Relaxed crystal structures

Zr4O3 (R-3m), relaxed in r2SCAN:
{"group": "R-3m", "cell": {"a": 3.368, "c": 33.547}, "sites": [["Zr", "6c", 0, 0, 0.3708], ["Zr", "6c", 0, 0, 0.2169], ["O", "3a", 0, 0, 0], ["O", "6c", 0, 0, 0.1398]]}

Zr4O3 (R-3m), relaxed in PBEsol:
{"group": "R-3m", "cell": {"a": 3.348, "c": 33.178}, "sites": [["Zr", "6c", 0, 0, 0.3704], ["Zr", "6c", 0, 0, 0.217], ["O", "3a", 0, 0, 0], ["O", "6c", 0, 0, 0.1398]]}

Zr2O (P63/mmc), relaxed in r2SCAN:
{"group": "P6_3/mmc", "cell": {"a": 3.198, "c": 11.011}, "sites": [["Zr", "4f", "1/3", "2/3", 0.1131], ["O", "2b", 0, 0, 0.25]]}

Zr57O23 (P321), relaxed in r2SCAN:
{"group": "P321", "cell": {"a": 5.633, "c": 49.749}, "sites": [["Zr", "6g", 0.3326, 0, 0.0303], ["Zr", "6g", 0.6607, 0, 0.0805], ["Zr", "6g", 0.3324, 0.0002, 0.1338], ["Zr", "6g", 0.6672, -0.0001, 0.1857], ["Zr", "6g", 0.3321, 0.0003, 0.2383], ["Zr", "6g", 0.6662, -0.0078, 0.2904], ["Zr", "6g", 0.3414, -0.0001, 0.343], ["Zr", "6g", 0.6752, 0.0084, 0.3952], ["Zr", "6g", 0.3251, -0.0082, 0.4476], ["Zr", "3f", 0.6586, 0, 0.5], ["O", "1a", 0, 0, 0], ["O", "2d", "1/3", "2/3", 0], ["O", "2d", "1/3", "2/3", 0.1071], ["O", "2d", "1/3", "2/3", 0.8929], ["O", "2c", 0, 0, 0.1597], ["O", "2d", "1/3", "2/3", 0.2121], ["O", "2d", "1/3", "2/3", 0.7881], ["O", "2c", 0, 0, 0.2639], ["O", "2d", "1/3", "2/3", 0.3167], ["O", "2d", "1/3", "2/3", 0.6309], ["O", "2c", 0, 0, 0.4214], ["O", "2d", "1/3", "2/3", 0.4738]]}
